Relaxed structures from a DFT study of the fcc Cu(111) / 4 atomic planes of fcc Al(111) / fcc Cu(111) junction

They can include metastable forms and reference structures, such as a clean host or a free molecule. Learned potentials proposed many of the starting structures, and made any amorphous part.

The stack (Al28Cu90), relaxed in r2SCAN under constraints:
118
Lattice="7.5478 0 0 -3.7739 6.5366 0 0 0 41" pbc="T T F"
Cu -0.007 0.97 6.5
Cu 2.509 0.97 6.5
Cu 5.025 0.97 6.5
Cu -1.265 3.149 6.5
Cu 1.251 3.149 6.5
Cu 3.767 3.149 6.5
Cu -2.523 5.327 6.5
Cu -0.007 5.327 6.5
Cu 2.509 5.327 6.5
Cu 1.251 0.243 8.572
Cu 3.767 0.243 8.572
Cu 6.283 0.243 8.572
Cu -0.007 2.422 8.572
Cu 2.509 2.422 8.572
Cu 5.025 2.422 8.572
Cu -1.265 4.601 8.572
Cu 1.251 4.601 8.572
Cu 3.767 4.601 8.572
Cu 6.278 1.679 10.628
Cu 0.003 3.865 10.623
Cu 2.518 3.871 10.646
Cu 5.023 3.869 10.625
Cu 1.258 6.044 10.631
Cu -1.263 6.055 10.63
Cu 3.762 6.056 10.63
Cu 1.251 1.692 10.652
Cu 3.766 1.686 10.652
Cu -1.255 3.113 12.644
Cu 5.021 0.921 12.726
Cu -0.02 0.97 12.73
Cu 2.495 0.96 12.749
Cu 3.789 3.116 12.729
Cu 1.287 3.154 12.721
Cu -2.549 5.333 12.661
Cu 0 5.316 12.667
Cu 2.525 5.32 12.73
Cu -1.315 4.57 14.596
Cu 1.197 0.209 14.828
Cu 3.687 0.21 14.838
Cu 5.124 2.338 14.765
Cu 0.073 2.502 14.763
Cu 3.776 4.512 14.811
Cu 1.223 4.679 14.806
Cu 6.318 0.226 14.901
Cu 2.552 2.409 14.899
Al -0.666 1.824 16.947
Al 4.247 2.897 16.941
Al -0.995 4.658 16.945
Al 2.243 0.915 16.959
Al 1.59 3.603 16.957
Al 3.833 5.676 16.958
Al 1.115 6.457 16.968
Al 3.806 1.232 19.245
Al -1.611 3.101 19.242
Al 3.249 4.048 19.247
Al -2.125 5.906 19.242
Al 6.481 0.292 19.269
Al 1.082 2.141 19.251
Al 0.567 4.94 19.262
Al 0.56 0.578 21.575
Al 5.422 1.531 21.585
Al 2.727 2.485 21.571
Al 0.01 3.394 21.578
Al 4.881 4.337 21.556
Al 2.161 5.264 21.585
Al -0.528 6.223 21.559
Al 4.79 0.001 23.884
Al 2.21 1.002 23.861
Al -0.43 1.728 23.888
Al 4.463 2.824 23.876
Al 1.585 3.71 23.863
Al -1.054 4.691 23.854
Al 3.749 5.488 23.868
Cu 1.339 2.184 25.929
Cu -2.424 4.355 25.931
Cu 0.142 0.074 26.019
Cu 2.705 4.349 25.985
Cu 0.195 4.37 25.98
Cu -1.09 6.443 25.995
Cu 3.836 2.058 26.062
Cu -1.229 2.24 26.09
Cu 1.466 6.526 26.213
Cu 2.611 1.424 28.1
Cu 0.114 1.459 28.105
Cu 1.405 3.621 28.072
Cu 3.924 3.6 28.091
Cu -1.117 3.657 28.108
Cu -2.39 5.793 28.092
Cu 0.13 5.801 28.146
Cu 5.156 1.452 28.181
Cu 2.685 5.775 28.159
Cu 1.385 0.704 30.179
Cu 3.899 0.709 30.2
Cu 6.428 0.704 30.2
Cu 0.139 2.889 30.175
Cu 2.652 2.884 30.17
Cu 5.173 2.894 30.196
Cu -1.127 5.069 30.193
Cu 1.392 5.058 30.19
Cu 3.917 5.054 30.193
Cu -1.122 2.153 32.252
Cu 1.394 2.153 32.252
Cu 3.91 2.153 32.252
Cu -2.38 4.331 32.252
Cu 0.136 4.331 32.252
Cu 2.652 4.331 32.252
Cu -3.638 6.51 32.252
Cu -1.122 6.51 32.252
Cu 1.394 6.51 32.252
Cu 0.136 1.426 34.324
Cu 2.652 1.426 34.324
Cu 5.168 1.426 34.324
Cu -1.122 3.605 34.324
Cu 1.394 3.605 34.324
Cu 3.91 3.605 34.324
Cu -2.38 5.784 34.324
Cu 0.136 5.784 34.324
Cu 2.652 5.784 34.324

The stack (Al28Cu90), relaxed in r2SCAN under constraints:
118
Lattice="7.5478 0 0 -3.7739 6.5366 0 0 0 41" pbc="T T F"
Cu 0 1.453 6.5
Cu 2.516 1.453 6.5
Cu 5.032 1.453 6.5
Cu -1.258 3.631 6.5
Cu 1.258 3.631 6.5
Cu 3.774 3.631 6.5
Cu -2.516 5.81 6.5
Cu 0 5.81 6.5
Cu 2.516 5.81 6.5
Cu 1.258 0.726 8.572
Cu 3.774 0.726 8.572
Cu 6.29 0.726 8.572
Cu 0 2.905 8.572
Cu 2.516 2.905 8.572
Cu 5.032 2.905 8.572
Cu -1.258 5.084 8.572
Cu 1.258 5.084 8.572
Cu 3.774 5.084 8.572
Cu 1.261 2.174 10.627
Cu 3.784 2.169 10.628
Cu 6.284 2.18 10.63
Cu 2.513 4.341 10.647
Cu 5.028 4.342 10.631
Cu -1.249 6.523 10.627
Cu 3.768 6.524 10.623
Cu -0.001 4.351 10.656
Cu 1.262 6.528 10.65
Cu -0.025 1.443 12.649
Cu 2.543 1.442 12.661
Cu 5.05 1.439 12.73
Cu -1.279 3.634 12.738
Cu 1.239 3.604 12.741
Cu 3.775 3.589 12.724
Cu -2.508 5.782 12.655
Cu 0.024 5.803 12.745
Cu 2.525 5.757 12.718
Cu 1.247 0.74 14.589
Cu 6.32 0.596 14.77
Cu 3.774 0.771 14.825
Cu -0.09 2.843 14.8
Cu 2.456 2.892 14.821
Cu 3.88 5.026 14.773
Cu -1.209 5.156 14.824
Cu 5.035 2.86 14.907
Cu 1.272 5.029 14.903
Al 1.345 0.517 16.948
Al 6.245 1.629 16.95
Al 2.862 5.345 16.946
Al 3.532 2.355 16.966
Al 0.912 3.381 16.951
Al -1.998 4.296 16.962
Al 0.204 6.089 16.96
Al 0.277 1.824 19.242
Al 2.432 3.682 19.248
Al 1.867 6.505 19.244
Al 2.956 0.86 19.259
Al 5.112 2.747 19.269
Al -0.291 4.6 19.253
Al -2.997 5.551 19.252
Al 7.264 0.254 21.557
Al 4.552 1.174 21.583
Al 1.872 2.141 21.568
Al -0.811 3.033 21.582
Al 4.051 3.984 21.574
Al 1.346 4.938 21.575
Al -1.379 5.854 21.579
Al 1.292 0.651 23.862
Al 6.132 1.375 23.875
Al 3.486 2.469 23.876
Al 0.853 3.456 23.869
Al -1.812 4.19 23.88
Al 3.061 5.238 23.866
Al 0.14 6.155 23.875
Cu 7.323 0.168 25.918
Cu -0.232 4.534 25.922
Cu 2.362 0.142 26.009
Cu 4.897 0.193 26.028
Cu 1.037 2.257 26.007
Cu 6.035 2.433 26.047
Cu 2.243 4.419 26.008
Cu 4.709 4.547 26.047
Cu 3.56 2.303 26.242
Cu -0.242 1.594 28.096
Cu -1.489 3.811 28.105
Cu 1.013 3.766 28.085
Cu 2.314 5.938 28.091
Cu -2.738 5.982 28.101
Cu -0.202 5.963 28.087
Cu 2.269 1.59 28.168
Cu 4.834 1.591 28.177
Cu 3.545 3.792 28.173
Cu 1.025 0.865 30.199
Cu 3.549 0.86 30.201
Cu 6.073 0.854 30.197
Cu -0.226 3.042 30.176
Cu 2.285 3.047 30.201
Cu 4.815 3.047 30.204
Cu -1.478 5.229 30.179
Cu 1.037 5.219 30.172
Cu 3.556 5.229 30.197
Cu 2.293 0.13 32.256
Cu 4.809 0.13 32.256
Cu 7.325 0.13 32.256
Cu 1.036 2.308 32.256
Cu 3.551 2.308 32.256
Cu 6.067 2.308 32.256
Cu -0.222 4.487 32.256
Cu 2.293 4.487 32.256
Cu 4.809 4.487 32.256
Cu -0.222 1.582 34.328
Cu 2.293 1.582 34.328
Cu 4.809 1.582 34.328
Cu -1.48 3.761 34.328
Cu 1.036 3.761 34.328
Cu 3.551 3.761 34.328
Cu -2.738 5.94 34.328
Cu -0.222 5.94 34.328
Cu 2.294 5.94 34.328

The stack (Al28Cu90), relaxed in r2SCAN under constraints:
118
Lattice="7.5478 0 0 -3.7739 6.5366 0 0 0 41" pbc="T T F"
Cu 0 1.453 6.5
Cu 2.516 1.453 6.5
Cu 5.032 1.453 6.5
Cu -1.258 3.631 6.5
Cu 1.258 3.631 6.5
Cu 3.774 3.631 6.5
Cu -2.516 5.81 6.5
Cu 0 5.81 6.5
Cu 2.516 5.81 6.5
Cu 1.258 0.726 8.572
Cu 3.774 0.726 8.572
Cu 6.29 0.726 8.572
Cu 0 2.905 8.572
Cu 2.516 2.905 8.572
Cu 5.032 2.905 8.572
Cu -1.258 5.084 8.572
Cu 1.258 5.084 8.572
Cu 3.774 5.084 8.572
Cu 1.253 2.182 10.624
Cu 3.782 2.175 10.63
Cu 6.285 2.18 10.631
Cu 5.029 4.341 10.63
Cu -0.005 4.358 10.65
Cu -1.253 6.531 10.622
Cu 3.77 6.525 10.626
Cu 2.514 4.349 10.654
Cu 1.265 6.533 10.651
Cu 2.519 1.465 12.649
Cu -0.023 1.438 12.66
Cu 5.047 1.455 12.733
Cu -1.269 3.623 12.735
Cu 1.224 3.631 12.731
Cu 3.771 3.603 12.737
Cu -2.503 5.767 12.652
Cu 0.016 5.828 12.724
Cu 2.526 5.779 12.738
Cu 1.261 0.686 14.585
Cu 6.283 0.647 14.822
Cu 3.731 0.827 14.78
Cu -0.051 2.799 14.814
Cu 2.424 2.93 14.794
Cu -1.171 5.107 14.792
Cu 3.857 5.059 14.809
Cu 5.029 2.916 14.911
Cu 1.257 5.09 14.897
Al 0.09 6.299 16.948
Al 1.217 0.859 16.951
Al 6.119 1.843 16.961
Al 3.464 2.587 16.958
Al 0.787 3.622 16.956
Al -2.13 4.544 16.95
Al 2.793 5.575 16.954
Al 7.138 0.529 19.248
Al -0.933 3.332 19.246
Al 3.893 4.248 19.242
Al -1.494 6.102 19.244
Al 4.456 1.427 19.255
Al 1.771 2.37 19.258
Al 1.218 5.178 19.266
Al 5.541 0.204 21.583
Al 2.822 1.119 21.579
Al 0.115 2.08 21.566
Al 4.981 3.025 21.571
Al 2.299 3.922 21.573
Al -0.39 4.884 21.579
Al -3.105 5.811 21.556
Al 1.1 0.826 23.862
Al 5.968 1.87 23.876
Al 3.314 2.61 23.867
Al 0.678 3.584 23.873
Al -1.973 4.691 23.87
Al 2.864 5.416 23.864
Al 0.243 6.441 23.879
Cu 4.387 1.544 25.924
Cu -3.167 5.91 25.917
Cu -0.55 1.537 26.044
Cu 1.911 1.663 26.003
Cu -1.878 3.646 26.046
Cu 3.12 3.822 26.001
Cu -0.743 5.889 26.032
Cu 1.796 5.942 26.01
Cu 0.597 3.784 26.236
Cu 1.842 0.145 28.09
Cu 4.359 0.117 28.088
Cu 6.896 0.101 28.099
Cu 3.143 2.315 28.081
Cu 5.646 2.269 28.103
Cu 4.399 4.488 28.092
Cu 0.612 2.292 28.169
Cu -0.677 4.49 28.175
Cu 1.889 4.491 28.164
Cu 0.604 0.852 30.195
Cu 3.123 0.862 30.171
Cu 5.638 0.852 30.177
Cu -0.656 3.034 30.202
Cu 1.874 3.034 30.198
Cu 4.386 3.039 30.173
Cu -1.913 5.227 30.195
Cu 0.611 5.221 30.198
Cu 3.134 5.216 30.196
Cu -0.648 1.594 32.253
Cu 1.868 1.594 32.253
Cu 4.383 1.594 32.253
Cu -1.906 3.772 32.253
Cu 0.61 3.772 32.253
Cu 3.125 3.772 32.253
Cu -3.164 5.951 32.253
Cu -0.648 5.951 32.253
Cu 1.868 5.951 32.253
Cu 1.868 0.141 34.325
Cu 4.383 0.141 34.325
Cu 6.899 0.141 34.325
Cu 0.61 2.32 34.325
Cu 3.125 2.32 34.325
Cu 5.641 2.32 34.325
Cu -0.648 4.499 34.325
Cu 1.868 4.499 34.325
Cu 4.383 4.499 34.325

The stack (Al28Cu88), relaxed in r2SCAN under constraints:
116
Lattice="7.5478 0 0 -3.7739 6.5366 0 0 0 41" pbc="T T F"
Cu 0 1.453 6.5
Cu 2.516 1.453 6.5
Cu 5.032 1.453 6.5
Cu -1.258 3.631 6.5
Cu 1.258 3.631 6.5
Cu 3.774 3.631 6.5
Cu -2.516 5.81 6.5
Cu 0 5.81 6.5
Cu 2.516 5.81 6.5
Cu 1.258 0.726 8.572
Cu 3.774 0.726 8.572
Cu 6.29 0.726 8.572
Cu 0 2.905 8.572
Cu 2.516 2.905 8.572
Cu 5.032 2.905 8.572
Cu -1.258 5.084 8.572
Cu 1.258 5.084 8.572
Cu 3.774 5.084 8.572
Cu -1.26 2.189 10.629
Cu 1.263 2.175 10.633
Cu 3.773 2.182 10.627
Cu 2.509 4.343 10.631
Cu 5.03 4.358 10.644
Cu -1.248 6.536 10.641
Cu 1.254 6.535 10.633
Cu 3.775 6.532 10.622
Cu -0.001 4.355 10.659
Cu -0.012 1.456 12.658
Cu 2.54 1.456 12.711
Cu 5.02 1.462 12.678
Cu -1.282 3.649 12.748
Cu 1.244 3.592 12.744
Cu 3.764 3.627 12.719
Cu -2.492 5.829 12.696
Cu 0.021 5.798 12.748
Cu 2.516 5.767 12.656
Cu 6.262 0.652 14.625
Cu 1.228 0.838 14.727
Cu 3.869 5.136 14.739
Cu 3.787 0.699 14.837
Cu -0.125 2.886 14.832
Cu 4.989 2.867 14.843
Cu 1.315 5.006 14.826
Cu 2.533 2.923 14.885
Cu -1.233 5.144 14.892
Al 2.988 4.763 16.945
Al -2.29 6.48 16.939
Al 6.425 1.106 16.956
Al 3.705 1.997 16.969
Al 1.041 2.841 16.964
Al -1.659 3.809 16.961
Al 0.383 5.762 16.952
Al 3.123 0.41 19.241
Al -0.076 4.127 19.241
Al -2.824 5.035 19.239
Al 0.464 1.302 19.262
Al 5.299 2.287 19.27
Al 2.593 3.189 19.288
Al 2.037 6.008 19.254
Al 4.722 0.722 21.534
Al -0.605 2.573 21.533
Al -1.187 5.369 21.508
Al 3.656 6.265 21.531
Al 2.058 1.655 21.642
Al 4.183 3.488 21.645
Al 1.534 4.422 21.637
Al 6.372 1.004 23.737
Al -1.612 3.813 23.762
Al 0.378 5.763 23.763
Al -2.303 6.512 23.764
Al 3.788 1.992 24.114
Al 0.969 2.754 24.101
Al 3.029 4.806 24.114
Cu 5.217 0.115 25.791
Cu 2.743 0.388 25.821
Cu 0.17 0.453 25.792
Cu -1.369 2.447 25.788
Cu 0.102 4.453 25.818
Cu -2.603 4.711 25.819
Cu 2.586 3.177 25.919
Cu 5.075 1.7 27.847
Cu 0.068 1.796 27.844
Cu 2.585 1.741 27.916
Cu -1.216 3.919 27.867
Cu 1.35 3.932 27.915
Cu 3.856 3.907 27.912
Cu -2.417 6.129 27.869
Cu 0.1 6.065 27.87
Cu 2.651 6.09 27.852
Cu 1.326 1.012 29.95
Cu 6.372 1.009 29.932
Cu 0.075 3.194 29.95
Cu 5.116 3.173 29.949
Cu -1.177 5.365 29.945
Cu 3.864 5.368 29.949
Cu 3.853 0.999 29.95
Cu 2.597 3.187 29.965
Cu 1.349 5.376 29.951
Cu 0.081 0.278 32.012
Cu 2.596 0.278 32.012
Cu 5.112 0.278 32.012
Cu -1.177 2.457 32.012
Cu 1.338 2.457 32.012
Cu 3.854 2.457 32.012
Cu -2.435 4.636 32.012
Cu 0.081 4.636 32.012
Cu 2.596 4.636 32.012
Cu 0.081 1.73 34.083
Cu 2.596 1.73 34.083
Cu 5.112 1.73 34.083
Cu -1.177 3.909 34.083
Cu 1.338 3.909 34.083
Cu 3.854 3.909 34.083
Cu -2.435 6.088 34.083
Cu 0.081 6.088 34.083
Cu 2.596 6.088 34.083

One of the parted halves (Al28Cu45), relaxed in r2SCAN with the first 18 atoms held:
73
Lattice="7.5478 0 0 -3.7739 6.5366 0 0 0 41" pbc="T T F"
Cu 0 1.453 6.5
Cu 2.516 1.453 6.5
Cu 5.032 1.453 6.5
Cu -1.258 3.631 6.5
Cu 1.258 3.631 6.5
Cu 3.774 3.631 6.5
Cu -2.516 5.81 6.5
Cu 0 5.81 6.5
Cu 2.516 5.81 6.5
Cu 1.258 0.726 8.572
Cu 3.774 0.726 8.572
Cu 6.29 0.726 8.572
Cu 0 2.905 8.572
Cu 2.516 2.905 8.572
Cu 5.032 2.905 8.572
Cu -1.258 5.084 8.572
Cu 1.258 5.084 8.572
Cu 3.774 5.084 8.572
Cu 1.257 2.182 10.625
Cu 3.783 2.175 10.63
Cu 6.283 2.183 10.63
Cu 5.026 4.345 10.63
Cu -1.254 6.529 10.625
Cu 3.766 6.529 10.625
Cu -0.005 4.358 10.652
Cu 2.513 4.35 10.652
Cu 1.26 6.534 10.653
Cu -0.021 1.453 12.654
Cu 2.533 1.459 12.655
Cu 5.053 1.454 12.736
Cu -1.276 3.638 12.733
Cu 1.234 3.63 12.736
Cu 3.772 3.601 12.733
Cu -2.513 5.781 12.654
Cu 0.017 5.822 12.738
Cu 2.524 5.779 12.737
Cu 1.253 0.718 14.584
Cu 6.319 0.635 14.81
Cu 3.761 0.809 14.805
Cu -0.076 2.846 14.801
Cu 2.424 2.91 14.808
Cu 3.849 5.037 14.799
Cu -1.209 5.148 14.805
Cu 5.031 2.897 14.919
Cu 1.251 5.077 14.911
Al 1.264 0.719 16.966
Al 6.173 1.759 16.973
Al 3.477 2.485 16.972
Al 0.842 3.527 16.964
Al -2.098 4.456 16.972
Al 2.806 5.489 16.962
Al 0.125 6.208 16.964
Al 5.576 0.11 19.259
Al 2.89 1.009 19.27
Al 0.206 1.978 19.271
Al 5.04 2.896 19.282
Al 2.364 3.826 19.261
Al -0.365 4.748 19.261
Al -3.063 5.704 19.271
Al 7.189 0.407 21.583
Al 4.495 1.336 21.584
Al 1.804 2.269 21.582
Al -0.893 3.202 21.584
Al 3.957 4.14 21.584
Al 1.261 5.071 21.57
Al -1.438 6.002 21.582
Al 1.266 0.714 23.914
Al 6.127 1.649 23.908
Al 3.428 2.578 23.908
Al 0.737 3.517 23.903
Al -1.973 4.449 23.909
Al 2.879 5.388 23.904
Al 0.188 6.314 23.901

One of the parted halves (Cu45), relaxed in r2SCAN with the first 18 atoms held:
45
Lattice="7.5478 0 0 -3.7739 6.5366 0 0 0 41" pbc="T T F"
Cu 2.293 0.13 32.256
Cu 4.809 0.13 32.256
Cu 7.325 0.13 32.256
Cu 1.036 2.308 32.256
Cu 3.551 2.308 32.256
Cu 6.067 2.308 32.256
Cu -0.222 4.487 32.256
Cu 2.293 4.487 32.256
Cu 4.809 4.487 32.256
Cu -0.222 1.582 34.328
Cu 2.293 1.582 34.328
Cu 4.809 1.582 34.328
Cu -1.48 3.761 34.328
Cu 1.036 3.761 34.328
Cu 3.551 3.761 34.328
Cu -2.738 5.94 34.328
Cu -0.222 5.94 34.328
Cu 2.294 5.94 34.328
Cu 2.295 0.142 26.071
Cu 4.81 0.141 26.07
Cu 7.326 0.141 26.071
Cu 1.037 2.32 26.071
Cu 3.553 2.32 26.07
Cu 6.069 2.32 26.072
Cu -0.22 4.499 26.07
Cu 2.295 4.499 26.07
Cu 4.811 4.5 26.072
Cu -0.222 1.599 28.124
Cu 2.295 1.599 28.125
Cu 4.81 1.598 28.124
Cu -1.479 3.777 28.125
Cu 1.037 3.777 28.124
Cu 3.553 3.777 28.124
Cu -2.738 5.957 28.124
Cu -0.221 5.956 28.124
Cu 2.294 5.956 28.124
Cu 1.036 0.864 30.19
Cu 3.552 0.864 30.191
Cu 6.068 0.864 30.19
Cu -0.222 3.043 30.191
Cu 2.294 3.043 30.191
Cu 4.81 3.043 30.19
Cu -1.48 5.222 30.19
Cu 1.036 5.222 30.19
Cu 3.552 5.221 30.19
